Relaxed structures from a DFT study of interstitial H in amorphous InGaZnO4 of low density (5.53 g/cm³)

They can include metastable forms and reference structures, such as a clean host or a free molecule. Learned potentials proposed many of the starting structures, and made any amorphous part.

A periodic cell (Ga24HIn24O96Zn24, charge +1), relaxed in r2SCAN:
169
Lattice="13.157 0 0 0 13.157 0 0 0 13.157" pbc="T T T"
O 10.566 9.76 0.037
O 7.946 12.246 0.188
Zn 3.611 12.905 0.344
O 8.741 4.921 0.413
In 4.867 8.406 0.425
Zn 0.434 13.112 0.412
H 11.795 4.183 0.476
O 2.616 4.761 0.578
O 3.337 1.615 0.738
O 6.462 1.67 0.702
Ga 9.509 13.123 0.699
Zn 4.954 2.808 0.805
In 7.936 3.071 0.758
In 2.263 10.199 0.769
O 10.82 6.832 0.906
Zn 9.492 8.375 0.92
Ga 12.083 10.207 1.044
In 6.257 11.403 1.088
In 6.943 6.184 1.189
O 0.69 6.322 1.517
O 4.101 11.449 1.533
O 12.444 11.949 1.495
O 3.179 8.473 1.552
O 5.893 4.401 1.722
Ga 13.15 2.535 1.804
O 11.492 3.257 1.862
In 10.072 5.167 2.089
O 5.886 7.74 2.234
O 10.043 0.375 2.339
Ga 1.972 5.275 2.281
Zn 12.361 7.209 2.315
O 0.836 0.962 2.364
Zn 2.579 1.916 2.538
O 11.949 9.104 2.552
O 1.459 10.689 2.628
O 1.341 3.548 2.738
O 9.097 8.948 2.742
O 8.787 3.547 2.814
O 8.296 6.311 2.767
Zn 10.222 2.193 2.963
O 6.697 10.746 2.974
O 4.268 2.743 3.179
O 3.506 5.772 3.189
Ga 4.855 4.51 3.263
O 11.54 5.752 3.449
In 3.993 7.982 3.409
Zn 3.653 11.814 3.41
In 0.264 12.309 3.376
In 7.372 8.364 3.695
Ga 10.563 9.384 3.761
O 5.021 13.118 4.015
Zn 9.954 12.739 4.101
O 1.959 7.936 4.155
Ga 1.777 9.788 4.201
Ga 6.61 12.087 4.216
In 7.955 5.024 4.349
O 3.618 10.053 4.349
O 2.145 12.606 4.421
O 8.03 0.012 4.548
Ga 4.647 1.649 4.662
O 10.15 10.923 4.663
O 10.173 1.685 4.85
O 5.841 4.959 4.769
Zn 1.493 3.289 4.897
Ga 12.312 4.887 4.872
O 5.572 8.256 4.871
O 12.069 13.006 4.855
O 12.701 3.03 5.148
O 1.034 5.21 5.053
O 0.392 10.439 5.178
O 8.086 6.961 5.348
O 11.039 8.422 5.266
O 2.876 2.005 5.361
In 8.219 1.764 5.62
Ga 1.87 6.795 5.598
Ga 11.8 1.506 5.766
O 5.998 2.14 5.753
Zn 5.474 6.629 5.833
Zn 4.941 9.948 5.765
O 6.429 11.115 5.75
Ga 2.214 0.36 5.982
O 8.234 3.824 5.978
Zn 12.705 8.963 6.091
O 11.483 5.644 6.312
O 3.542 6.543 6.327
Zn 12.874 11.88 6.328
In 9.894 7.041 6.373
Zn 10.121 10.428 6.488
O 0.675 7.599 6.737
O 0.591 0.377 6.869
In 6.335 3.863 6.879
Zn 7.202 12.21 7.053
O 8.165 0.812 7.504
O 11.939 10.551 7.489
O 11.193 1.448 7.553
O 5.939 5.84 7.614
O 4.418 10.248 7.641
O 3.119 13.151 7.58
O 9.706 8.802 7.653
O 8.791 11.285 7.738
In 13 5.968 7.799
O 8.994 6.033 8.141
O 6.934 8.545 8.053
In 3.649 6.048 8.341
Ga 4.309 11.97 8.329
Zn 9.712 13.131 8.276
O 5.944 12.779 8.431
Ga 7.336 6.742 8.481
O 1.648 5.565 8.589
Ga 8.364 9.704 8.585
O 0.69 2.606 8.708
Ga 11.996 2.654 8.707
O 6.638 2.958 8.68
O 11.7 4.466 8.813
Zn 11.307 8.974 8.787
Ga 5.272 9.108 8.784
In 1.518 0.725 8.885
O 11.652 7.138 8.857
Ga 6.922 1.131 9.015
Ga 10.476 5.77 9.221
Zn 12.287 11.534 9.202
O 3.914 4.268 9.344
O 4.061 7.844 9.405
Zn 1.932 3.893 9.512
O 0.689 12.289 9.837
O 10.628 12.376 9.772
O 3.691 11.753 10.09
O 6.08 9.898 10.197
O 8.205 0.617 10.323
O 7.144 6.874 10.301
In 5.521 3.49 10.408
O 8.88 9.652 10.379
O 11.866 9.855 10.443
O 11.506 2.222 10.458
O 1.481 9.27 10.512
O 5.712 1.4 10.596
O 2.608 1.46 10.617
Zn 4.148 0.359 10.814
Ga 2.965 8.253 10.864
Zn 1.906 11.261 10.875
O 10.059 5.897 11.013
In 10.121 0.908 11.096
O 1.165 4.07 11.355
In 7.327 8.715 11.427
Zn 4.959 10.821 11.445
In 10.245 10.861 11.419
Ga 13.101 8.915 11.461
In 8.101 5.592 11.635
Zn 12.655 3.066 11.657
O 7.116 3.835 11.702
O 2.76 6.623 11.72
O 12.74 7.116 11.748
In 7.022 0.632 12.12
O 3.634 9.461 12.131
O 4.301 3.67 12.171
In 2.358 2.635 12.333
Ga 11.213 6.284 12.367
O 5.236 12.512 12.404
O 10.672 12.591 12.5
Ga 3.951 5.436 12.598
In 1.002 5.804 12.619
O 12.066 4.627 12.783
O 5.398 6.507 12.843
O 1.936 12.046 12.786
O 9.105 1.594 12.905
O 8.106 7.474 12.935
O 6.283 9.762 12.945
O 0.357 1.98 13.14
O 0.33 9.586 13.14

A periodic cell (Ga24HIn24O96Zn24, charge +1), relaxed in HSE06:
169
Lattice="13.157 0 0 0 13.157 0 0 0 13.157" pbc="T T T"
O 0.329 9.596 0.004
O 10.559 9.779 0.061
O 7.933 12.27 0.147
Zn 3.594 12.919 0.33
O 8.726 4.93 0.411
In 4.873 8.427 0.437
Zn 0.43 13.111 0.405
H 11.8 4.172 0.482
O 2.618 4.783 0.574
O 3.352 1.642 0.708
O 6.479 1.703 0.658
Zn 4.97 2.841 0.747
In 7.961 3.074 0.721
Ga 9.491 13.129 0.68
In 2.259 10.219 0.797
O 10.798 6.82 0.904
Zn 9.484 8.387 0.937
In 6.235 11.444 1.048
Ga 12.084 10.214 1.066
In 6.92 6.176 1.167
O 0.688 6.323 1.512
O 4.064 11.475 1.525
O 12.453 11.954 1.507
O 3.202 8.511 1.566
O 5.869 4.413 1.702
Ga 0.006 2.536 1.793
O 11.503 3.248 1.855
In 10.06 5.162 2.082
O 5.892 7.728 2.236
O 10.016 0.367 2.321
Ga 1.974 5.284 2.276
Zn 12.344 7.197 2.303
O 0.859 0.97 2.351
Zn 2.598 1.953 2.501
O 11.91 9.093 2.554
O 1.429 10.675 2.648
O 1.341 3.556 2.722
O 8.795 3.546 2.791
O 8.256 6.269 2.763
O 9.068 8.919 2.782
Zn 10.225 2.18 2.948
O 6.674 10.89 2.918
O 4.247 2.775 3.216
Ga 4.849 4.525 3.248
O 3.505 5.788 3.181
O 11.516 5.739 3.445
In 4.011 7.998 3.407
Zn 3.683 11.832 3.42
In 0.288 12.334 3.369
In 7.409 8.182 3.719
Ga 10.542 9.388 3.774
O 4.994 0.022 4.033
Zn 9.918 12.733 4.081
O 2.006 7.955 4.19
Ga 1.81 9.807 4.221
Ga 6.587 12.159 4.199
In 7.956 4.964 4.339
O 3.652 10.058 4.337
O 2.146 12.584 4.437
O 8.018 0.054 4.545
Ga 4.628 1.694 4.697
O 5.858 4.963 4.737
O 10.169 10.934 4.668
O 10.17 1.674 4.84
O 12.108 13.016 4.85
Zn 1.482 3.29 4.898
Ga 12.309 4.889 4.865
O 5.599 8.219 4.872
O 1.028 5.216 5.021
O 12.69 3.037 5.151
O 0.437 10.411 5.228
O 8.144 6.885 5.342
O 11.017 8.446 5.296
O 2.856 2.004 5.387
In 8.228 1.757 5.644
Ga 1.871 6.784 5.597
Ga 11.791 1.505 5.749
Zn 4.988 9.941 5.747
O 6.404 11.18 5.725
O 5.991 2.174 5.774
Zn 5.427 6.586 5.832
Ga 2.22 0.346 5.991
O 8.242 3.802 5.978
Zn 12.719 8.947 6.095
O 11.497 5.654 6.308
Zn 12.891 11.866 6.32
O 3.526 6.503 6.351
In 9.912 7.03 6.393
Zn 10.139 10.398 6.493
O 0.672 7.567 6.738
O 0.614 0.344 6.893
In 6.365 3.865 6.903
Zn 7.202 12.199 7.065
O 8.168 0.804 7.512
O 11.201 1.44 7.538
O 11.941 10.545 7.508
O 5.96 5.829 7.612
O 4.448 10.238 7.634
O 3.134 13.144 7.585
O 9.712 8.78 7.683
O 8.79 11.263 7.73
In 12.994 5.958 7.806
O 6.943 8.543 8.067
O 9.001 6.028 8.152
Ga 4.319 11.957 8.318
Zn 9.715 13.11 8.271
In 3.623 6.043 8.359
O 5.947 12.778 8.447
Ga 7.344 6.741 8.483
O 1.637 5.531 8.57
Ga 8.378 9.695 8.599
O 0.681 2.574 8.728
Ga 11.992 2.637 8.707
O 6.65 2.958 8.691
O 11.689 4.449 8.792
Zn 11.328 8.959 8.8
Ga 5.273 9.093 8.787
In 1.522 0.706 8.881
O 11.658 7.117 8.871
Ga 6.928 1.133 9.015
Ga 10.48 5.752 9.227
Zn 12.283 11.526 9.222
O 3.923 4.271 9.337
O 4.042 7.841 9.397
Zn 1.929 3.871 9.506
O 0.688 12.289 9.839
O 10.618 12.368 9.782
O 3.694 11.75 10.078
O 6.06 9.872 10.209
O 8.206 0.639 10.328
O 7.167 6.891 10.302
In 5.525 3.498 10.4
O 8.859 9.678 10.4
O 11.491 2.22 10.457
O 1.474 9.264 10.531
O 11.859 9.842 10.469
O 5.714 1.415 10.593
O 2.61 1.457 10.607
Zn 4.158 0.362 10.775
Ga 2.962 8.256 10.871
Zn 1.906 11.261 10.873
O 10.069 5.879 11.019
In 10.119 0.9 11.091
O 1.165 4.067 11.36
In 7.319 8.724 11.435
Zn 4.944 10.817 11.442
In 10.246 10.854 11.433
Ga 13.102 8.916 11.49
In 8.112 5.614 11.632
Zn 12.65 3.058 11.659
O 7.101 3.885 11.689
O 2.743 6.623 11.707
O 12.74 7.118 11.779
In 7.016 0.636 12.1
O 4.287 3.697 12.143
O 3.632 9.452 12.137
In 2.362 2.635 12.309
Ga 11.218 6.27 12.375
O 5.228 12.519 12.396
O 10.656 12.589 12.491
Ga 3.94 5.456 12.588
In 1.003 5.798 12.62
O 12.065 4.619 12.793
O 5.373 6.534 12.848
O 1.928 12.041 12.786
O 9.127 1.608 12.895
O 8.091 7.479 12.938
O 6.277 9.771 12.949
O 0.369 1.98 13.134

A periodic cell (Ga24HIn24O96Zn24, charge -1), relaxed in r2SCAN:
169
Lattice="13.157 0 0 0 13.157 0 0 0 13.157" pbc="T T T"
O 7.931 12.227 0.03
O 10.509 9.765 0.084
Zn 3.483 12.96 0.336
O 8.788 4.867 0.367
In 4.83 8.421 0.396
O 3.249 1.679 0.707
O 6.395 1.688 0.672
Zn 4.885 2.855 0.697
O 2.723 4.915 0.68
Ga 9.445 13.099 0.691
In 2.224 10.23 0.769
In 7.878 3.085 0.862
H 0.9 3.567 0.918
O 10.826 6.851 0.885
Zn 9.477 8.309 0.996
In 6.191 11.494 0.995
In 6.925 6.207 1.139
Ga 12.039 10.166 1.089
Ga 13.108 2.408 1.362
O 4.012 11.515 1.506
O 12.403 11.937 1.451
In 10.544 4.766 1.634
O 0.766 6.433 1.604
O 3.163 8.539 1.554
O 5.952 4.378 1.665
O 11.425 2.844 1.816
O 5.891 7.832 2.171
O 0.878 1.137 2.328
Zn 12.314 7.155 2.33
O 9.778 0.247 2.397
Ga 2.098 5.418 2.368
Zn 2.512 2.238 2.506
O 11.931 9.069 2.59
O 1.383 10.7 2.63
O 8.186 6.366 2.731
O 8.902 3.533 2.764
O 9.089 8.984 2.793
O 6.694 10.952 2.857
Zn 10.206 2.04 3.033
O 4.351 2.773 3.177
O 1.677 3.849 3.203
O 3.705 5.903 3.211
In 0.334 12.477 3.225
Ga 4.948 4.529 3.252
O 11.615 5.528 3.307
In 4.049 8.046 3.388
Zn 3.68 11.868 3.406
In 7.434 8.167 3.708
Ga 10.564 9.35 3.823
O 5.019 0.005 4.061
In 8.16 5.003 4.249
O 1.99 7.94 4.162
Ga 1.78 9.804 4.186
Ga 6.602 12.135 4.206
Zn 9.953 12.679 4.174
O 3.636 10.078 4.312
O 2.147 12.642 4.389
Ga 4.668 1.705 4.678
O 5.976 4.963 4.742
O 10.183 10.885 4.74
Ga 12.302 4.784 4.838
O 12.119 12.972 4.765
O 8.046 13.096 4.781
O 10.234 1.589 4.912
O 5.621 8.24 4.869
Zn 1.581 3.394 5.08
O 12.766 2.991 5.238
O 11.094 8.371 5.294
O 0.508 10.385 5.312
O 8.184 6.901 5.355
O 2.959 2.037 5.486
O 0.919 5.265 5.517
In 8.286 1.786 5.661
O 6.071 2.171 5.728
Ga 1.87 6.889 5.661
Zn 4.962 9.929 5.742
O 6.419 11.11 5.716
Ga 11.915 1.436 5.803
Zn 5.459 6.588 5.796
Ga 2.213 0.393 5.949
O 8.341 3.839 5.937
O 11.39 5.558 6.218
Zn 12.703 8.983 6.177
Zn 12.892 11.865 6.247
O 3.551 6.571 6.344
In 9.934 7.044 6.449
Zn 10.084 10.467 6.566
O 0.545 0.438 6.79
In 6.431 3.917 6.815
O 0.726 7.689 6.845
Zn 7.228 12.277 6.956
O 8.187 0.871 7.546
O 11.911 10.6 7.497
O 11.206 1.4 7.585
O 5.932 5.844 7.606
In 13.013 5.898 7.613
O 4.411 10.236 7.613
O 3.03 13.069 7.562
O 9.647 8.848 7.686
O 8.74 11.33 7.787
O 6.906 8.543 8.044
O 8.954 5.997 8.153
Zn 9.698 0.001 8.334
In 3.593 6.043 8.344
Ga 4.314 11.969 8.278
O 5.921 12.836 8.333
Ga 7.315 6.745 8.484
O 6.595 2.998 8.641
O 11.564 7.13 8.569
Ga 8.291 9.743 8.617
O 0.645 2.602 8.749
Ga 11.951 2.66 8.722
O 1.583 5.625 8.656
O 11.715 4.482 8.754
Zn 11.253 8.959 8.827
Ga 5.242 9.097 8.775
In 1.478 0.725 8.855
Ga 6.904 1.174 8.982
Ga 10.485 5.764 9.175
Zn 12.246 11.533 9.202
O 3.832 4.264 9.33
O 4.038 7.837 9.408
Zn 1.83 3.955 9.562
O 0.653 12.293 9.83
O 10.607 12.384 9.833
O 3.709 11.734 10.043
O 6.091 9.914 10.155
O 8.197 0.67 10.305
O 7.139 6.88 10.305
In 5.455 3.515 10.372
O 8.856 9.669 10.4
O 11.319 2.38 10.452
O 1.458 9.282 10.477
O 11.825 9.843 10.457
O 2.609 1.412 10.553
O 5.691 1.418 10.551
Zn 4.152 0.34 10.788
Zn 1.923 11.239 10.799
O 10.063 6.008 10.949
Ga 2.907 8.217 10.857
In 10.103 0.935 11.136
O 1.075 4.038 11.411
In 7.305 8.71 11.433
Zn 4.942 10.811 11.423
Ga 13.102 8.926 11.462
In 10.209 10.866 11.466
In 8.134 5.572 11.613
Zn 12.425 3.217 11.742
O 7.037 3.88 11.667
O 2.669 6.599 11.699
O 12.786 7.136 11.711
In 7.004 0.697 12.085
O 4.18 3.673 12.113
O 3.603 9.447 12.091
In 2.184 2.507 12.268
Ga 11.246 6.329 12.317
O 5.168 12.547 12.384
O 10.708 12.616 12.536
Ga 3.913 5.461 12.551
O 0.114 1.599 12.741
O 1.881 12 12.699
In 0.931 5.726 12.756
O 5.372 6.534 12.793
O 9.047 1.592 12.934
O 11.982 4.729 12.887
O 8.104 7.469 12.923
O 6.226 9.803 12.894
O 0.285 9.618 13.138
Zn 0.117 12.87 13.153

A periodic cell (Ga24HIn24O96Zn24, charge -1), relaxed in HSE06:
169
Lattice="13.157 0 0 0 13.157 0 0 0 13.157" pbc="T T T"
Zn 0.171 12.884 0.033
O 10.51 9.769 0.087
O 7.885 12.259 0.051
Zn 3.492 12.969 0.336
O 8.798 4.857 0.358
In 4.821 8.432 0.405
O 6.402 1.73 0.642
O 3.259 1.696 0.684
Zn 4.891 2.889 0.655
O 2.726 4.928 0.671
Ga 9.414 13.104 0.683
In 2.218 10.243 0.793
In 7.893 3.091 0.852
H 0.924 3.567 0.911
O 10.817 6.831 0.876
Zn 9.481 8.305 0.996
In 6.172 11.492 0.996
In 6.898 6.211 1.125
Ga 12.038 10.174 1.092
Ga 13.116 2.416 1.362
O 4.004 11.531 1.513
O 12.42 11.938 1.453
In 10.545 4.759 1.633
O 0.764 6.42 1.6
O 3.173 8.571 1.569
O 5.934 4.395 1.655
O 11.443 2.861 1.835
O 5.878 7.829 2.172
O 0.89 1.124 2.298
Zn 12.306 7.146 2.315
O 9.799 0.244 2.375
Ga 2.098 5.408 2.36
Zn 2.525 2.247 2.481
O 11.903 9.065 2.58
O 1.378 10.707 2.649
O 8.901 3.531 2.748
O 8.144 6.333 2.719
O 9.068 8.955 2.807
O 6.679 11.005 2.853
Zn 10.201 2.034 3.021
O 4.345 2.789 3.199
O 1.674 3.842 3.189
Ga 4.942 4.538 3.244
O 3.695 5.908 3.209
In 0.342 12.492 3.229
O 11.598 5.527 3.31
In 4.048 8.048 3.389
Zn 3.686 11.881 3.419
In 7.427 8.113 3.702
Ga 10.545 9.356 3.817
O 5.003 0.036 4.075
In 8.142 4.979 4.233
O 2.014 7.955 4.189
Ga 1.802 9.818 4.199
Ga 6.582 12.172 4.208
Zn 9.914 12.677 4.154
O 3.652 10.083 4.311
O 2.142 12.647 4.399
Ga 4.661 1.731 4.697
O 5.976 4.961 4.729
O 10.187 10.895 4.73
O 8.029 13.134 4.742
Ga 12.297 4.798 4.84
O 12.147 12.985 4.771
O 10.22 1.577 4.905
O 5.624 8.221 4.865
Zn 1.567 3.395 5.07
O 12.745 3.004 5.243
O 8.206 6.875 5.326
O 11.07 8.405 5.309
O 0.541 10.379 5.34
O 2.949 2.041 5.498
O 0.914 5.27 5.494
In 8.28 1.777 5.674
O 6.065 2.19 5.744
Ga 1.871 6.881 5.665
Zn 4.984 9.924 5.737
O 6.398 11.153 5.714
Ga 11.895 1.442 5.787
Zn 5.439 6.566 5.796
O 8.335 3.825 5.916
Ga 2.222 0.394 5.959
O 11.404 5.598 6.217
Zn 12.715 8.977 6.161
Zn 12.917 11.866 6.249
O 3.544 6.553 6.361
In 9.926 7.044 6.432
Zn 10.11 10.436 6.556
O 0.57 0.423 6.814
In 6.451 3.917 6.824
O 0.72 7.674 6.841
Zn 7.221 12.256 6.992
O 8.183 0.855 7.547
O 11.922 10.593 7.507
O 11.21 1.392 7.572
O 5.962 5.837 7.599
In 13.006 5.902 7.621
O 4.435 10.227 7.619
O 3.05 13.072 7.567
O 9.673 8.823 7.702
O 8.753 11.303 7.772
O 8.972 6.014 8.148
O 6.922 8.546 8.066
Ga 4.318 11.958 8.279
Zn 9.711 13.145 8.316
In 3.574 6.043 8.351
O 5.921 12.828 8.364
Ga 7.329 6.745 8.489
O 6.599 2.992 8.639
O 1.579 5.59 8.622
O 11.61 7.113 8.64
Ga 8.327 9.724 8.621
Ga 11.946 2.644 8.724
O 11.695 4.46 8.722
O 0.635 2.573 8.773
Zn 11.305 8.949 8.812
Ga 5.247 9.085 8.785
In 1.487 0.712 8.854
Ga 6.907 1.173 8.989
Ga 10.494 5.756 9.173
Zn 12.243 11.533 9.219
O 3.845 4.272 9.317
O 4.025 7.832 9.4
Zn 1.832 3.937 9.552
O 0.664 12.285 9.816
O 10.6 12.382 9.834
O 3.71 11.732 10.04
O 6.061 9.881 10.186
O 8.187 0.68 10.319
O 7.168 6.891 10.306
In 5.459 3.523 10.359
O 8.832 9.69 10.417
O 11.312 2.358 10.452
O 1.455 9.275 10.492
O 11.827 9.836 10.471
O 2.607 1.405 10.555
O 5.693 1.436 10.555
Zn 4.162 0.344 10.764
Zn 1.925 11.236 10.798
Ga 2.907 8.218 10.86
O 10.074 5.976 10.951
In 10.088 0.927 11.135
O 1.084 4.034 11.411
In 7.294 8.711 11.442
Zn 4.926 10.81 11.433
Ga 13.104 8.924 11.48
In 10.215 10.851 11.463
O 7.019 3.932 11.642
In 8.147 5.585 11.617
Zn 12.432 3.202 11.735
O 2.656 6.598 11.688
O 12.789 7.14 11.746
In 6.99 0.701 12.086
O 4.172 3.696 12.086
O 3.598 9.436 12.099
In 2.187 2.507 12.255
Ga 11.253 6.309 12.316
O 5.16 12.553 12.379
Ga 3.903 5.474 12.536
O 10.648 12.598 12.523
O 0.124 1.604 12.747
O 1.897 11.991 12.707
In 0.932 5.715 12.756
O 5.348 6.556 12.798
O 9.046 1.599 12.931
O 11.995 4.719 12.883
O 8.088 7.465 12.925
O 6.221 9.798 12.912
O 0.288 9.628 13.149

A periodic cell (Ga24HIn24O96Zn24, charge +1), relaxed in r2SCAN:
169
Lattice="13.157 0 0 0 13.157 0 0 0 13.157" pbc="T T T"
O 10.547 9.829 0.056
O 7.954 12.278 0.219
Zn 3.621 12.93 0.34
O 8.681 4.971 0.401
In 4.857 8.435 0.413
Zn 0.447 13.058 0.368
O 2.605 4.753 0.567
O 3.387 1.656 0.684
O 6.475 1.701 0.697
Zn 4.987 2.873 0.683
Ga 9.523 13.147 0.729
In 7.953 3.095 0.761
In 2.261 10.21 0.771
O 10.811 6.93 0.894
Zn 9.463 8.444 0.889
Ga 12.078 10.226 1.057
In 6.26 11.423 1.103
In 6.885 6.211 1.168
O 4.109 11.488 1.547
O 12.451 11.97 1.51
O 0.782 6.401 1.556
O 3.186 8.503 1.557
O 5.914 4.396 1.712
Ga 0.207 2.425 1.769
In 9.975 5.34 2.017
O 11.713 3.039 2.216
O 5.881 7.78 2.222
O 1.045 0.872 2.336
Ga 2.011 5.276 2.279
Zn 12.396 7.212 2.253
O 10.031 0.384 2.383
Zn 2.733 1.899 2.531
H 11.884 3.937 2.607
O 11.953 9.098 2.55
O 1.461 10.67 2.637
O 1.434 3.518 2.737
O 9.102 8.945 2.744
O 8.887 3.61 2.788
O 8.229 6.338 2.772
O 6.715 10.755 2.985
Zn 10.158 2.16 3.101
O 4.347 2.723 3.235
O 3.553 5.763 3.182
Ga 4.894 4.492 3.267
O 11.654 5.47 3.286
In 4.006 7.983 3.403
Zn 3.682 11.817 3.431
In 0.307 12.303 3.374
In 7.373 8.384 3.697
Ga 10.57 9.361 3.768
Zn 9.997 12.721 4.143
O 5.05 13.103 4.068
O 1.989 7.938 4.168
Ga 1.807 9.791 4.218
Ga 6.65 12.082 4.244
O 3.651 10.047 4.347
In 7.985 5.042 4.374
O 2.16 12.526 4.481
O 8.063 0.014 4.582
Ga 4.686 1.633 4.721
O 10.16 10.891 4.684
O 5.872 4.951 4.776
O 12.086 12.983 4.834
Zn 1.536 3.273 4.897
Ga 12.343 4.835 4.898
O 5.59 8.247 4.875
O 10.213 1.655 4.969
O 1.058 5.196 5.018
O 12.759 2.999 5.217
O 11.071 8.336 5.218
O 0.408 10.4 5.2
O 2.9 1.977 5.373
O 8.127 6.965 5.351
Ga 1.876 6.782 5.591
In 8.245 1.751 5.689
Ga 11.887 1.46 5.846
O 6.026 2.124 5.818
Zn 5.463 6.618 5.828
Zn 4.97 9.949 5.767
O 6.481 11.092 5.771
Ga 2.209 0.349 5.992
O 8.256 3.82 5.982
Zn 12.7 8.925 6.069
O 11.484 5.63 6.276
O 3.544 6.526 6.325
Zn 12.891 11.85 6.315
In 9.911 7.05 6.418
Zn 10.113 10.469 6.517
O 0.673 7.569 6.728
O 0.553 0.401 6.834
In 6.357 3.876 6.895
Zn 7.203 12.213 7.088
O 11.933 10.564 7.494
O 8.176 0.812 7.557
O 11.219 1.431 7.628
O 5.942 5.851 7.613
O 9.699 8.832 7.643
O 4.424 10.26 7.636
O 3.084 13.136 7.595
In 12.991 5.953 7.797
O 8.8 11.312 7.777
O 6.93 8.562 8.052
O 8.98 6.034 8.156
Zn 9.748 0.007 8.304
In 3.64 6.056 8.343
Ga 4.304 11.978 8.331
O 5.931 12.81 8.435
Ga 7.328 6.761 8.48
O 1.639 5.581 8.596
Ga 8.357 9.72 8.595
O 0.7 2.626 8.664
O 6.678 2.978 8.696
Ga 12.013 2.665 8.773
O 11.685 4.475 8.811
O 11.597 7.145 8.764
Zn 11.3 8.991 8.798
Ga 5.265 9.118 8.789
In 1.505 0.748 8.889
Ga 6.934 1.147 9.043
Ga 10.464 5.774 9.242
Zn 12.285 11.547 9.203
O 3.915 4.26 9.303
O 4.051 7.855 9.407
Zn 1.92 3.908 9.518
O 0.691 12.302 9.828
O 10.642 12.404 9.808
O 3.702 11.755 10.092
O 6.084 9.922 10.187
O 7.127 6.905 10.299
O 8.222 0.643 10.362
In 5.524 3.515 10.39
O 8.884 9.67 10.385
O 11.857 9.882 10.439
O 11.544 2.262 10.531
O 1.474 9.301 10.498
O 2.625 1.447 10.595
O 5.722 1.423 10.606
Zn 4.169 0.363 10.805
Ga 2.936 8.258 10.861
Zn 1.916 11.27 10.855
O 10.056 5.918 11.027
In 10.145 0.944 11.128
O 1.155 4.044 11.339
In 7.321 8.745 11.425
Zn 4.959 10.831 11.449
In 10.245 10.899 11.422
Ga 13.098 8.949 11.461
In 8.092 5.621 11.616
O 7.111 3.861 11.699
O 2.694 6.633 11.707
O 12.732 7.175 11.729
Zn 12.527 3.22 11.821
In 7.029 0.642 12.134
O 4.283 3.714 12.12
O 3.625 9.467 12.12
In 2.341 2.631 12.29
Ga 11.261 6.243 12.38
O 5.248 12.525 12.405
O 10.682 12.619 12.528
Ga 3.892 5.469 12.566
In 0.929 5.775 12.638
O 5.349 6.527 12.833
O 1.966 12.043 12.768
O 12.156 4.74 12.913
O 8.074 7.507 12.941
O 6.274 9.797 12.94
O 9.152 1.635 12.951
O 0.359 1.927 13.128
O 0.322 9.64 13.135
